Relaxed structures: I4/mcm CuAl2(110) on P63/mmc BN(0001)

1 cell of CuAl2(110) on 4 of BN(0001), with [1-11] along [11-20]; the film is strained by +4.5% and +2.3% in the plane and −2.8% along its normal. The learned potential PET-MAD placed the film on the substrate, for up to three pairs of terminations. DFT then relaxed up to 6 Å on each side of the interface, with the rest of the substrate held and the rest of the film rigid, and the same atoms of each slab alone.

The interface (12 Al, 24 B, 6 Cu and 24 N atoms), relaxed in r2SCAN+rVV10:
66
Lattice="5.0046 0 0 -2.5023 4.3341 0 0 0 43.2" pbc="T T F"
N 1.268 0.723 6.551
N 3.77 0.723 6.551
B 0.017 1.445 6.551
B 2.519 1.445 6.551
N 0.016 2.89 6.551
N 2.519 2.89 6.551
B -1.234 3.612 6.551
B 1.268 3.612 6.551
B 1.242 0.713 9.874
B 3.744 0.713 9.874
N -0.01 1.436 9.874
N 2.493 1.436 9.874
B -0.01 2.88 9.874
B 2.493 2.88 9.874
N -1.261 3.603 9.874
N 1.241 3.603 9.874
N 1.251 0.722 13.243
N 3.753 0.722 13.243
B 0 1.445 13.243
B 2.502 1.445 13.243
N 0 2.889 13.243
N 2.502 2.889 13.243
B -1.251 3.612 13.243
B 1.251 3.612 13.243
B 1.251 0.722 16.478
B 3.753 0.722 16.478
N 0 1.445 16.478
N 2.502 1.445 16.478
B 0 2.889 16.478
B 2.502 2.889 16.478
N -1.251 3.612 16.478
N 1.251 3.612 16.478
N 1.248 0.736 19.772
N 3.75 0.736 19.771
B -0.003 1.459 19.772
B 2.499 1.458 19.772
N -0.003 2.903 19.772
N 2.499 2.903 19.772
B -1.254 3.626 19.771
B 1.248 3.626 19.772
B 3.739 0.746 23.05
N -0.016 1.468 23.041
N 2.487 1.468 23.039
B 2.484 2.911 23.049
N 1.236 3.635 23.037
B 1.235 0.75 23.051
B -0.012 2.91 23.05
N -1.267 3.635 23.067
Al -1.279 3.641 26.137
Cu 2.475 1.474 26.479
Cu 1.223 3.641 26.488
Al -0.028 1.474 27.09
Al 2.444 0.011 28.555
Al 2.505 2.939 28.555
Al -0.028 1.475 29.872
Cu 2.474 1.475 30.587
Cu 1.224 3.643 30.593
Al -1.278 3.642 31.282
Al 3.781 0.788 32.619
Al 1.165 2.164 32.619
Al -1.282 3.644 33.997
Cu 2.473 1.477 34.673
Cu 1.219 3.644 34.673
Al -0.031 1.475 35.298
Al 2.522 2.958 36.734
Al -0.092 4.331 36.733

The strained slab of I4/mcm CuAl2(110) alone (12 Al and 6 Cu atoms), relaxed in r2SCAN+rVV10:
18
Lattice="5.0046 0 0 -2.5023 4.3341 0 0 0 24" pbc="T T F"
Al -1.28 3.647 6.663
Cu 2.472 1.48 7.048
Cu 1.222 3.646 7.055
Al -0.03 1.479 7.67
Al 2.443 0.014 9.11
Al 2.507 2.948 9.11
Al -0.028 1.48 10.441
Cu 2.473 1.48 11.142
Cu 1.223 3.647 11.148
Al -1.278 3.647 11.837
Al 3.781 0.793 13.174
Al 1.165 2.169 13.174
Al -1.282 3.649 14.552
Cu 2.473 1.482 15.228
Cu 1.219 3.649 15.227
Al -0.031 1.48 15.853
Al 2.41 0.002 17.288
Al 2.521 2.963 17.289

The interface (12 Al, 24 B, 6 Cu and 24 N atoms), relaxed in r2SCAN+rVV10:
66
Lattice="5.0046 0 0 -2.5023 4.3341 0 0 0 44.8" pbc="T T F"
N 1.268 0.723 7.079
N 3.77 0.723 7.079
B 0.017 1.445 7.079
B 2.519 1.445 7.079
N 0.016 2.89 7.079
N 2.519 2.89 7.079
B -1.234 3.612 7.079
B 1.268 3.612 7.079
B 1.242 0.713 10.402
B 3.744 0.713 10.402
N -0.01 1.436 10.402
N 2.493 1.436 10.402
B -0.01 2.88 10.402
B 2.493 2.88 10.402
N -1.261 3.603 10.402
N 1.241 3.603 10.402
N 1.251 0.722 13.771
N 3.753 0.722 13.771
B 0 1.445 13.771
B 2.502 1.445 13.771
N 0 2.889 13.771
N 2.502 2.889 13.771
B -1.251 3.612 13.771
B 1.251 3.612 13.771
B 1.251 0.722 17.006
B 3.753 0.722 17.006
N 0 1.445 17.006
N 2.502 1.445 17.006
B 0 2.889 17.006
B 2.502 2.889 17.006
N -1.251 3.612 17.006
N 1.251 3.612 17.006
N 1.25 0.733 20.338
N 3.753 0.733 20.338
B -0.001 1.455 20.338
B 2.502 1.455 20.338
N -0.001 2.9 20.338
N 2.502 2.9 20.338
B -1.252 3.622 20.338
B 1.25 3.623 20.338
B 1.224 0.759 23.636
B 3.727 0.758 23.644
N -0.027 1.48 23.64
N 2.475 1.48 23.64
B -0.027 2.925 23.637
B 2.474 2.925 23.637
N -1.279 3.648 23.624
N 1.224 3.647 23.638
Al 1.219 2.235 27.192
Al -1.372 3.547 27.178
Al 3.66 0.73 28.627
Cu 1.158 0.726 29.233
Cu -0.091 2.895 29.259
Al 2.412 2.896 29.915
Al 2.459 0.049 31.307
Al -0.144 1.411 31.306
Al 2.409 2.897 32.644
Cu 1.156 0.73 33.337
Cu -0.095 2.897 33.339
Al 3.66 0.73 34.023
Al 1.182 2.189 35.363
Al -1.379 3.596 35.362
Al 3.658 0.729 36.793
Cu 1.156 0.727 37.429
Cu -0.095 2.895 37.432
Al 2.407 2.896 37.775

The strained slab of I4/mcm CuAl2(110) alone (12 Al and 6 Cu atoms), relaxed in r2SCAN+rVV10:
18
Lattice="5.0046 0 0 -2.5023 4.3341 0 0 0 24" pbc="T T F"
Al 1.197 2.249 6.688
Al -1.373 3.549 6.689
Al 3.667 0.731 8.155
Cu 1.165 0.731 8.748
Cu -0.087 2.898 8.771
Al 2.416 2.898 9.432
Al 2.468 0.045 10.823
Al -0.135 1.416 10.823
Al 2.42 2.896 12.161
Cu 1.167 0.729 12.854
Cu -0.084 2.896 12.856
Al 3.672 0.729 13.54
Al 1.193 2.188 14.88
Al -1.367 3.595 14.879
Al 3.669 0.728 16.31
Cu 1.167 0.726 16.946
Cu -0.084 2.894 16.949
Al 2.418 2.895 17.291
